Relaxed surfaces of AgCd7Mg8Te16 (Pm)

Miller indices refer to the conventional cell with roughly a = 15.9 Å, b = 9.2 Å, c = 7.5 Å, beta = 89.7°. A slab's termination, or an adsorbate's site, needn't be the most stable one. Unless it was free, the lattice is the bulk crystal's, which may come from another functional.

A (100) slab (1 Ag, 7 Cd, 8 Mg and 16 Te atoms), relaxed in r2SCAN with the first 16 atoms held:
32
Lattice="7.5296 0 0 0 9.1466 0 0 0 27.6829" pbc="T T F"
Te 4.707 0 11.137
Mg 7.501 0 11.197
Te 4.715 4.573 11.19
Mg 7.525 4.573 11.204
Te 0.896 2.284 12.531
Cd 3.745 2.254 12.523
Te 0.896 6.863 12.531
Cd 3.745 6.893 12.523
Te 4.712 2.287 15.204
Mg 7.522 2.286 15.177
Te 4.712 6.86 15.204
Mg 7.522 6.861 15.177
Te 0.938 0 16.493
Mg 3.742 0 16.485
Te 0.934 4.573 16.495
Mg 3.735 4.573 16.481
Te 4.412 2.261 6.971
Te 4.412 6.886 6.971
Cd 6.949 2.228 7.911
Cd 6.949 6.919 7.911
Ag 3.831 0 8.49
Te 0.848 4.573 8.54
Cd 3.779 4.573 8.491
Te 0.939 0 8.571
Te 4.69 0 19.126
Te 4.689 4.573 19.121
Mg 0.042 0 19.193
Mg 0.04 4.573 19.195
Cd 3.225 2.287 19.794
Cd 3.225 6.859 19.794
Te 0.666 2.286 20.645
Te 0.666 6.86 20.645

A (010) slab (2 Ag, 14 Cd, 16 Mg and 32 Te atoms), relaxed in r2SCAN with the first 32 atoms held:
64
Lattice="7.5296 0 0 -0.0124 15.939 0 0 0 30.4079" pbc="T T F"
Te 4.707 4.014 11.773
Mg 7.501 3.955 11.773
Te 0.921 6.58 11.773
Ag 3.686 6.603 11.773
Te 4.708 11.982 11.773
Mg 7.516 11.958 11.773
Te 0.926 14.597 11.773
Mg 3.729 14.605 11.773
Cd 3.745 2.628 14.027
Te 4.643 7.941 14.01
Cd 7.476 7.951 14.032
Te 0.896 2.621 14.057
Te 0.89 10.633 14.06
Cd 3.735 10.607 14.061
Te 4.699 15.886 14.06
Mg 7.509 15.913 14.059
Mg 7.525 3.947 16.347
Te 4.715 3.961 16.347
Te 0.894 6.599 16.347
Cd 3.737 6.624 16.347
Te 4.706 11.985 16.347
Mg 7.514 11.953 16.347
Te 0.921 14.595 16.347
Mg 3.723 14.61 16.347
Te 0.896 2.621 18.636
Te 0.89 10.633 18.634
Cd 3.735 10.607 18.632
Te 4.699 15.886 18.633
Mg 7.509 15.913 18.634
Cd 3.745 2.628 18.666
Te 4.643 7.941 18.683
Cd 7.476 7.951 18.661
Te 4.658 3.869 7.023
Te 0.874 6.757 7.036
Te 4.625 11.846 6.96
Te 0.855 14.726 7.055
Mg 7.18 12.389 7.729
Mg 3.421 14.16 7.739
Mg 7.217 4.424 7.792
Cd 3.448 6.198 7.872
Cd 3.814 2.677 9.427
Cd 0.006 7.928 9.435
Cd 3.784 10.694 9.378
Mg 0.02 15.898 9.421
Te 0.923 2.635 9.495
Te 0.904 10.653 9.482
Te 4.708 15.883 9.484
Te 4.689 8.008 9.61
Te 4.703 4 20.945
Te 0.958 6.553 20.877
Te 4.741 11.947 20.93
Te 0.941 14.594 20.915
Mg 7.522 3.912 20.993
Ag 3.725 6.648 20.987
Mg 0.045 11.919 20.991
Mg 3.779 14.604 20.99
Mg 7.187 0.396 22.644
Cd 3.418 2.16 22.622
Cd 7.245 8.375 22.596
Cd 3.48 10.04 22.577
Te 4.689 7.699 23.342
Te 0.915 10.725 23.345
Te 0.826 2.739 23.361
Te 4.621 15.738 23.37

A (110) slab (2 Ag, 14 Cd, 16 Mg and 32 Te atoms), relaxed in r2SCAN with the first 32 atoms held:
64
Lattice="7.5296 0 0 -0.0124 18.377 0 0 0 27.6838" pbc="T T F"
Te 0.894 3.447 11.192
Cd 3.737 3.469 11.179
Te 0.89 8.085 11.167
Cd 3.735 8.061 11.179
Te 0.926 12.661 11.177
Mg 3.729 12.668 11.173
Te 0.884 17.234 11.186
Cd 3.732 17.226 11.157
Mg 7.525 1.147 12.512
Te 4.715 1.159 12.505
Cd 7.476 5.772 12.526
Te 4.708 10.392 12.479
Mg 7.516 10.372 12.491
Te 4.699 14.917 12.519
Mg 7.509 14.94 12.505
Te 4.643 5.774 12.551
Cd 3.735 10.339 15.148
Te 0.89 10.36 15.133
Te 0.921 14.935 15.145
Mg 3.723 14.948 15.138
Te 0.896 1.136 15.157
Cd 3.745 1.157 15.18
Te 0.921 5.707 15.168
Ag 3.686 5.727 15.156
Te 4.707 3.482 16.445
Te 4.643 8 16.43
Cd 7.476 8.021 16.444
Te 4.706 12.671 16.444
Mg 7.501 3.43 16.474
Mg 7.514 12.644 16.46
Te 4.699 17.193 16.485
Mg 7.509 17.217 16.473
Te 0.742 1.217 6.989
Te 0.652 5.785 7.011
Te 0.734 14.982 7.04
Te 0.728 10.374 7.064
Mg 3.279 10.365 7.844
Ag 3.222 1.032 7.928
Cd 3.219 5.725 7.876
Cd 3.305 14.989 7.872
Te 4.582 3.378 8.488
Cd 7.5 3.455 8.475
Mg 0.018 8.079 8.472
Te 4.669 8.062 8.476
Te 4.697 12.634 8.535
Mg 0.053 12.68 8.471
Mg 0.103 17.302 8.471
Te 4.765 17.272 8.516
Te 0.903 3.438 19.124
Te 0.914 8.02 19.135
Te 0.896 12.663 19.108
Te 0.902 17.226 19.129
Cd 3.868 3.431 19.171
Cd 3.856 8.021 19.166
Cd 3.85 12.656 19.183
Mg 3.788 17.222 19.174
Mg 7.052 1.149 19.775
Mg 7.047 5.731 19.773
Cd 7.022 10.336 19.771
Mg 7.033 14.939 19.796
Te 4.517 1.103 20.633
Te 4.518 5.734 20.67
Te 4.464 10.34 20.669
Te 4.499 14.968 20.654

A (310) slab (3 Ag, 21 Cd, 24 Mg and 48 Te atoms), relaxed in r2SCAN with the first 32 atoms held:
96
Lattice="7.5296 0 0 -0.0124 31.7333 0 0 0 25.9645" pbc="T T F"
Te 4.707 2.016 11.795
Mg 7.501 1.986 11.847
Cd 3.737 7.282 11.835
Te 0.89 15.227 11.814
Cd 3.735 15.215 11.837
Te 4.706 17.883 11.794
Mg 7.514 17.868 11.821
Te 0.926 23.15 11.832
Mg 3.729 23.154 11.825
Mg 7.509 25.788 11.842
Te 0.894 7.269 11.857
Cd 7.476 9.95 11.85
Te 4.643 9.964 11.871
Te 4.699 25.775 11.866
Te 0.884 31.075 11.853
Cd 3.732 31.104 11.862
Te 0.896 3.291 14.147
Cd 3.745 3.269 14.126
Te 4.715 5.944 14.138
Te 4.643 13.832 14.117
Cd 7.476 13.856 14.119
Te 0.89 19.182 14.112
Cd 3.735 19.168 14.133
Te 4.708 21.837 14.094
Mg 7.516 21.825 14.114
Te 0.921 27.104 14.131
Mg 3.723 27.111 14.118
Mg 7.509 29.744 14.14
Mg 7.525 5.937 14.15
Te 0.921 11.214 14.17
Ag 3.686 11.226 14.151
Te 4.699 29.729 14.163
Te 4.62 2.329 7.025
Te 0.841 7.16 7.034
Te 4.643 10.074 7.02
Te 4.617 25.965 7.037
Te 0.851 15.113 7.102
Te 4.613 17.996 7.103
Te 0.799 23.034 7.106
Te 0.855 31.012 7.123
Cd 7.148 1.63 7.834
Cd 3.428 7.723 7.809
Mg 7.185 9.481 7.814
Mg 3.414 15.665 7.805
Mg 7.177 17.441 7.808
Cd 3.393 23.623 7.813
Mg 7.168 25.389 7.809
Cd 3.424 -0.002 7.899
Cd 0.001 5.99 9.444
Ag 3.744 3.237 9.476
Te 4.672 5.903 9.537
Cd 3.792 11.194 9.453
Te 0.91 11.256 9.518
Mg 0.021 13.926 9.459
Te 4.714 13.91 9.506
Te 0.929 19.189 9.541
Mg 3.767 19.182 9.452
Mg 0.011 21.858 9.486
Cd 3.778 27.094 9.474
Mg 0.016 29.82 9.489
Te 4.709 29.813 9.524
Te 0.958 3.317 9.613
Te 4.701 21.838 9.562
Te 0.888 27.131 9.557
Te 4.736 9.876 16.348
Te 0.919 7.226 16.443
Te 0.894 15.174 16.44
Te 0.986 23.159 16.362
Te 4.722 25.802 16.385
Te 0.941 31.049 16.421
Mg 0.037 1.983 16.501
Te 4.725 1.962 16.459
Mg 0.017 9.891 16.499
Cd 3.776 15.12 16.515
Te 4.601 17.858 16.476
Cd 7.457 17.872 16.463
Cd 3.867 23.055 16.539
Mg 0.023 25.816 16.496
Mg 3.78 31.037 16.498
Cd 3.804 7.204 16.556
Cd 3.416 11.62 18.083
Mg 7.164 13.391 18.143
Cd 7.395 21.28 18.096
Cd 3.406 27.564 18.146
Mg 3.43 3.715 18.165
Mg 7.193 5.481 18.189
Ag 3.463 19.71 18.174
Mg 7.181 29.325 18.165
Te 0.986 18.894 18.839
Te 0.87 3.148 18.867
Te 0.833 11.066 18.866
Te 4.616 13.963 18.924
Te 4.813 21.891 18.89
Te 0.818 26.975 18.877
Te 4.626 29.918 18.89
Te 4.638 6.018 18.959

A (100) slab (1 Ag, 7 Cd, 8 Mg and 16 Te atoms), relaxed in RPBE with the first 16 atoms held:
32
Lattice="7.6815 0 0 0 9.345 0 0 0 27.9704" pbc="T T F"
Te 4.565 2.313 5.713
Te 4.565 7.032 5.713
Cd 7.162 2.282 6.636
Cd 7.162 7.063 6.636
Ag 3.95 0 7.248
Cd 3.904 4.673 7.263
Te 0.977 0 7.389
Te 0.901 4.673 7.358
Te 4.798 0 9.992
Te 4.816 4.673 10.047
Mg 7.647 0 10.054
Mg 7.678 4.673 10.061
Te 0.906 2.333 11.414
Cd 3.824 2.3 11.414
Te 0.906 7.012 11.414
Cd 3.824 7.045 11.414
Mg 0.015 2.335 14.127
Te 4.82 2.335 14.142
Mg 0.015 7.01 14.127
Te 4.82 7.01 14.142
Mg 3.819 0 15.419
Mg 3.813 4.673 15.41
Te 0.954 0 15.481
Te 0.951 4.673 15.481
Te 4.784 0 18.113
Te 4.783 4.673 18.104
Mg 0.051 0 18.228
Mg 0.051 4.673 18.229
Cd 3.307 2.338 18.838
Cd 3.307 7.007 18.838
Te 0.696 2.337 19.695
Te 0.696 7.008 19.695

A (100) slab with Cl added as an adsorbate (1 Ag, 7 Cd, 1 Cl, 8 Mg and 16 Te atoms), relaxed in RPBE with the first 16 atoms held:
33
Lattice="7.6815 0 0 0 9.345 0 0 0 27.9704" pbc="T T F"
Te 0.702 2.337 5.788
Te 0.702 7.008 5.788
Cd 3.323 2.333 6.61
Cd 3.323 7.012 6.61
Mg 0.07 0 7.266
Te 4.802 0 7.335
Mg 0.064 4.673 7.264
Te 4.794 4.673 7.336
Te 0.959 0 10.02
Mg 3.819 0 10.022
Te 0.954 4.673 10.018
Mg 3.814 4.673 10.026
Te 4.809 2.337 11.315
Te 4.809 7.008 11.315
Mg 7.675 2.336 11.355
Mg 7.675 7.009 11.355
Te 0.888 2.312 14.056
Cd 3.802 2.282 14.055
Te 0.888 7.033 14.056
Cd 3.802 7.063 14.055
Mg 7.596 0 15.43
Mg 0.014 4.673 15.362
Te 4.823 4.673 15.418
Te 4.757 0 15.51
Ag 3.628 0 18.027
Te 0.967 4.673 18.034
Cd 3.85 4.673 18.093
Te 0.773 0 18.165
Cd 7.224 2.373 19.086
Cd 7.224 6.972 19.086
Cl 4.724 0 20.303
Te 4.909 3.203 20.4
Te 4.909 6.142 20.4

A (100) slab (1 Ag, 7 Cd, 8 Mg and 16 Te atoms), relaxed in RPBE with the first 16 atoms held:
32
Lattice="7.6815 0 0 0 9.345 0 0 0 27.9704" pbc="T T F"
Te 0.702 2.337 5.788
Te 0.702 7.008 5.788
Cd 3.323 2.333 6.61
Cd 3.323 7.012 6.61
Mg 0.07 0 7.266
Te 4.802 0 7.335
Mg 0.064 4.673 7.264
Te 4.794 4.673 7.336
Te 0.959 0 10.02
Mg 3.819 0 10.022
Te 0.954 4.673 10.018
Mg 3.814 4.673 10.026
Te 4.809 2.337 11.315
Te 4.809 7.008 11.315
Mg 7.675 2.336 11.355
Mg 7.675 7.009 11.355
Te 0.911 2.332 14.043
Te 0.911 7.013 14.043
Cd 3.83 2.299 14.067
Cd 3.83 7.046 14.067
Mg 7.647 0 15.382
Mg 7.674 4.673 15.365
Te 4.793 0 15.519
Te 4.804 4.673 15.455
Te 0.936 0 18.06
Te 0.87 4.673 18.083
Cd 3.866 4.673 18.235
Ag 3.879 0 18.252
Cd 7.134 2.292 18.826
Cd 7.134 7.053 18.826
Te 4.538 2.306 19.76
Te 4.538 7.039 19.76
